Relaxed structures from a DFT study of these cases:
- N in place of one Cu atom in the top plane of the Cu(111) surface
- N in place of one Cu atom 2.1 Å below the Cu(111) surface
- N in place of one Cu atom 4.1 Å below the Cu(111) surface

They can include metastable forms, forms that only their symmetry keeps from distorting, and reference structures, such as a clean host or a free molecule. Many lattices were held, and may come from another functional. Learned potentials proposed many of the starting structures, and made any amorphous part.

A slab (53 Cu and 1 N atoms), relaxed in rev-vdW-DF2 with the first 18 atoms held:
54
Lattice="7.6515 0 0 -3.8258 6.6264 0 0 0 23.9" pbc="T T F"
Cu 0 0 5.5
Cu 2.55 0 5.5
Cu 5.101 0 5.5
Cu -1.275 2.209 5.5
Cu 1.275 2.209 5.5
Cu 3.826 2.209 5.5
Cu -2.55 4.418 5.5
Cu 0 4.418 5.5
Cu 2.55 4.418 5.5
Cu 0 1.472 7.583
Cu 2.551 1.472 7.583
Cu 5.101 1.472 7.583
Cu -1.275 3.681 7.583
Cu 1.275 3.681 7.583
Cu 3.826 3.681 7.583
Cu -2.551 5.89 7.583
Cu 0 5.89 7.583
Cu 2.55 5.89 7.583
Cu 1.271 0.738 9.669
Cu 3.831 0.737 9.671
Cu 6.379 0.74 9.669
Cu -0.003 2.949 9.666
Cu 2.551 2.942 9.666
Cu 5.102 2.947 9.664
Cu -1.277 5.158 9.666
Cu 1.273 5.155 9.663
Cu 3.825 5.154 9.665
Cu 2.552 0.021 11.747
Cu 1.264 2.213 11.749
Cu 3.832 2.21 11.75
Cu -2.55 4.425 11.743
Cu -0.005 4.436 11.744
Cu 2.546 4.409 11.75
Cu -1.275 2.217 11.754
Cu 1.297 6.625 11.759
Cu 3.818 6.615 11.768
Cu -0.022 1.437 13.835
Cu 2.533 1.547 13.83
Cu 5.115 1.473 13.837
Cu -1.274 3.705 13.831
Cu 1.202 3.693 13.813
Cu 3.86 3.674 13.809
Cu -2.503 5.913 13.827
Cu 0.01 5.946 13.82
Cu 2.546 5.813 13.876
N 2.296 5.217 15.785
Cu 1.327 0.818 15.887
Cu 3.746 0.91 15.859
Cu -0.08 2.825 15.861
Cu 5.15 2.918 15.89
Cu 2.446 3.27 15.899
Cu -1.089 5.172 15.877
Cu 6.266 0.545 15.952
Cu 4.154 5.18 15.981

A slab (53 Cu and 1 N atoms), relaxed in rev-vdW-DF2 with the first 18 atoms held:
54
Lattice="7.6515 0 0 -3.8258 6.6264 0 0 0 23.9" pbc="T T F"
Cu 0 0 5.5
Cu 2.55 0 5.5
Cu 5.101 0 5.5
Cu -1.275 2.209 5.5
Cu 1.275 2.209 5.5
Cu 3.826 2.209 5.5
Cu -2.55 4.418 5.5
Cu 0 4.418 5.5
Cu 2.55 4.418 5.5
Cu 0 1.472 7.583
Cu 2.551 1.472 7.583
Cu 5.101 1.472 7.583
Cu -1.275 3.681 7.583
Cu 1.275 3.681 7.583
Cu 3.826 3.681 7.583
Cu -2.551 5.89 7.583
Cu 0 5.89 7.583
Cu 2.55 5.89 7.583
Cu 1.273 0.738 9.666
Cu 3.827 0.736 9.667
Cu 6.377 0.739 9.668
Cu -0.002 2.942 9.668
Cu 2.551 2.944 9.668
Cu 5.104 2.943 9.663
Cu -1.274 5.153 9.668
Cu 1.273 5.155 9.663
Cu 3.827 5.153 9.668
Cu 2.547 0.003 11.743
Cu 0.003 4.413 11.749
Cu 2.547 4.419 11.743
Cu 1.28 6.626 11.749
Cu -1.274 2.209 11.754
Cu 1.275 2.216 11.757
Cu 3.832 2.215 11.752
Cu 5.1 4.409 11.752
Cu 3.82 6.624 11.757
Cu 0.019 1.462 13.828
Cu 2.56 1.46 13.824
Cu 5.107 1.469 13.832
Cu -1.269 3.676 13.832
Cu 3.831 3.677 13.838
Cu -2.536 5.888 13.823
Cu -0.009 5.894 13.818
Cu 1.244 3.688 13.86
Cu 2.529 5.913 13.86
N 2.389 4.511 15.238
Cu 1.351 0.692 15.927
Cu 3.88 0.703 15.873
Cu 6.439 0.752 15.891
Cu 0.019 2.885 15.891
Cu 5.184 2.899 15.917
Cu -1.219 5.125 15.873
Cu 2.61 2.799 15.981
Cu 3.983 5.176 15.98

A slab (53 Cu and 1 N atoms), relaxed in rev-vdW-DF2 with the first 18 atoms held:
54
Lattice="7.6515 0 0 -3.8258 6.6264 0 0 0 23.9" pbc="T T F"
Cu 0 0 5.5
Cu 2.55 0 5.5
Cu 5.101 0 5.5
Cu -1.275 2.209 5.5
Cu 1.275 2.209 5.5
Cu 3.826 2.209 5.5
Cu -2.55 4.418 5.5
Cu 0 4.418 5.5
Cu 2.55 4.418 5.5
Cu 0 1.472 7.583
Cu 2.551 1.472 7.583
Cu 5.101 1.472 7.583
Cu -1.275 3.681 7.583
Cu 1.275 3.681 7.583
Cu 3.826 3.681 7.583
Cu -2.551 5.89 7.583
Cu 0 5.89 7.583
Cu 2.55 5.89 7.583
Cu 1.27 0.74 9.668
Cu 3.83 0.734 9.662
Cu 6.379 0.738 9.67
Cu 0.001 2.943 9.67
Cu 2.553 2.95 9.665
Cu 5.104 2.944 9.662
Cu -1.271 5.152 9.662
Cu 1.277 5.152 9.676
Cu 3.823 5.15 9.665
Cu 3.829 2.203 11.737
Cu -2.544 4.417 11.737
Cu -1.262 6.62 11.723
Cu -1.27 2.206 11.751
Cu 1.283 2.215 11.758
Cu 0.002 4.437 11.768
Cu 2.542 4.422 11.761
Cu 1.261 6.616 11.767
Cu 3.826 6.618 11.757
Cu -0.001 1.473 13.829
Cu 2.592 1.456 13.791
Cu 5.118 1.457 13.807
Cu -1.255 3.671 13.807
Cu 1.263 3.696 13.834
Cu 3.833 3.675 13.817
Cu -2.516 5.861 13.789
Cu 2.533 5.892 13.833
N 2.506 0.024 15.14
Cu 6.373 0.745 15.912
Cu 3.982 0.788 15.948
Cu -0.01 2.942 15.913
Cu 5.116 2.934 15.893
Cu 2.551 2.983 15.88
Cu -1.244 4.989 15.946
Cu 1.291 5.144 15.868
Cu 3.793 5.134 15.88
Cu 1.115 0.828 16.078

A slab (53 Cu and 1 N atoms), relaxed in rev-vdW-DF2 with the first 18 atoms held:
54
Lattice="7.6515 0 0 -3.8258 6.6264 0 0 0 23.9" pbc="T T F"
Cu 0 0 5.5
Cu 2.55 0 5.5
Cu 5.101 0 5.5
Cu -1.275 2.209 5.5
Cu 1.275 2.209 5.5
Cu 3.826 2.209 5.5
Cu -2.55 4.418 5.5
Cu 0 4.418 5.5
Cu 2.55 4.418 5.5
Cu 0 1.472 7.583
Cu 2.551 1.472 7.583
Cu 5.101 1.472 7.583
Cu -1.275 3.681 7.583
Cu 1.275 3.681 7.583
Cu 3.826 3.681 7.583
Cu -2.551 5.89 7.583
Cu 0 5.89 7.583
Cu 2.55 5.89 7.583
Cu -1.275 5.154 9.648
Cu 1.268 0.738 9.668
Cu 3.826 0.74 9.662
Cu 6.375 0.736 9.67
Cu -0.003 2.938 9.669
Cu 2.547 2.943 9.666
Cu 5.096 2.943 9.669
Cu 1.277 5.152 9.662
Cu 3.821 5.151 9.669
Cu 2.552 0.07 11.73
Cu 0.06 4.387 11.73
Cu 5.063 4.397 11.745
Cu 5.101 0.002 11.754
Cu 7.619 0 11.773
Cu 1.263 2.203 11.763
Cu 3.815 2.21 11.758
Cu 6.359 2.181 11.774
Cu 2.545 4.409 11.758
N -1.186 5.207 12.913
Cu 2.468 5.862 13.85
Cu -0.052 1.443 13.885
Cu 5.033 1.418 13.851
Cu 2.509 1.456 13.861
Cu 3.761 3.646 13.863
Cu 1.239 3.656 13.86
Cu -1.298 3.615 13.953
Cu -2.621 5.905 13.953
Cu 3.748 0.664 15.883
Cu 6.293 0.69 15.893
Cu 2.477 2.905 15.911
Cu 5.024 2.892 15.93
Cu 1.17 5.128 15.881
Cu 3.737 5.119 15.929
Cu 1.219 0.707 15.966
Cu -0.055 2.915 15.965
Cu -1.356 5.111 16.048

A slab (53 Cu and 1 N atoms), relaxed in rev-vdW-DF2 with the first 18 atoms held:
54
Lattice="7.6515 0 0 -3.8258 6.6264 0 0 0 23.9" pbc="T T F"
Cu 0 0 5.5
Cu 2.55 0 5.5
Cu 5.101 0 5.5
Cu -1.275 2.209 5.5
Cu 1.275 2.209 5.5
Cu 3.826 2.209 5.5
Cu -2.55 4.418 5.5
Cu 0 4.418 5.5
Cu 2.55 4.418 5.5
Cu 0 1.472 7.583
Cu 2.551 1.472 7.583
Cu 5.101 1.472 7.583
Cu -1.275 3.681 7.583
Cu 1.275 3.681 7.583
Cu 3.826 3.681 7.583
Cu -2.551 5.89 7.583
Cu 0 5.89 7.583
Cu 2.55 5.89 7.583
Cu 0.072 2.912 9.65
Cu 1.27 0.733 9.677
Cu 3.823 0.74 9.674
Cu 6.366 0.713 9.685
Cu 2.552 2.941 9.674
Cu 5.062 2.922 9.658
Cu -1.268 5.232 9.65
Cu 1.279 5.156 9.686
Cu 3.8 5.157 9.685
N -1.192 3.729 10.812
Cu 1.256 2.195 11.786
Cu 3.78 2.183 11.785
Cu 2.484 4.397 11.778
Cu -1.297 6.618 11.786
Cu 1.223 6.579 11.778
Cu 3.787 6.604 11.798
Cu 6.373 2.138 11.857
Cu 5.039 4.451 11.857
Cu 1.212 3.662 13.833
Cu -0.048 5.845 13.833
Cu -0.034 1.446 13.893
Cu 2.507 1.448 13.868
Cu 5.051 1.432 13.873
Cu -1.319 3.656 13.892
Cu 3.766 3.658 13.873
Cu -2.591 5.875 13.893
Cu 2.496 5.859 13.857
Cu 3.778 0.703 15.927
Cu 6.328 0.705 15.932
Cu -0.042 2.919 15.923
Cu 2.498 2.92 15.927
Cu 5.045 2.913 15.927
Cu -1.319 5.13 15.923
Cu 1.225 5.125 15.904
Cu 3.775 5.128 15.932
Cu 1.23 0.71 15.951

A slab (53 Cu and 1 N atoms), relaxed in rev-vdW-DF2 with the first 18 atoms held:
54
Lattice="7.6515 0 0 -3.8258 6.6264 0 0 0 23.9" pbc="T T F"
Cu 0 0 5.5
Cu 2.55 0 5.5
Cu 5.101 0 5.5
Cu -1.275 2.209 5.5
Cu 1.275 2.209 5.5
Cu 3.826 2.209 5.5
Cu -2.55 4.418 5.5
Cu 0 4.418 5.5
Cu 2.55 4.418 5.5
Cu 0 1.472 7.583
Cu 2.551 1.472 7.583
Cu 5.101 1.472 7.583
Cu -1.275 3.681 7.583
Cu 1.275 3.681 7.583
Cu 3.826 3.681 7.583
Cu -2.551 5.89 7.583
Cu 0 5.89 7.583
Cu 2.55 5.89 7.583
Cu 3.839 0.734 9.646
Cu 5.109 2.935 9.646
Cu -1.27 5.151 9.64
Cu 6.379 0.735 9.67
Cu 1.273 0.75 9.664
Cu 0.002 2.962 9.691
Cu 2.542 2.95 9.671
Cu 1.262 5.143 9.691
Cu 3.812 5.149 9.664
Cu 2.587 0.049 11.68
Cu -1.251 2.192 11.746
Cu 3.83 2.207 11.738
Cu 5.077 4.362 11.68
Cu 1.302 6.614 11.746
Cu 7.65 0.001 11.752
Cu 1.272 2.233 11.757
Cu 2.528 4.409 11.757
N -1.123 5.066 12.692
Cu 2.585 1.474 13.848
Cu 5.138 1.451 13.847
Cu 1.327 3.651 13.849
Cu 3.841 3.65 13.848
Cu 0.045 1.441 13.85
Cu -1.219 3.585 13.889
Cu -2.524 5.875 13.872
Cu 0.112 5.889 13.889
Cu 2.6 5.867 13.85
Cu 1.324 0.706 15.925
Cu 3.867 0.716 15.929
Cu 6.419 0.711 15.905
Cu 0.051 2.914 15.935
Cu 2.595 2.92 15.929
Cu 5.139 2.919 15.929
Cu 1.328 5.125 15.935
Cu 3.877 5.127 15.925
Cu -1.226 5.125 15.982
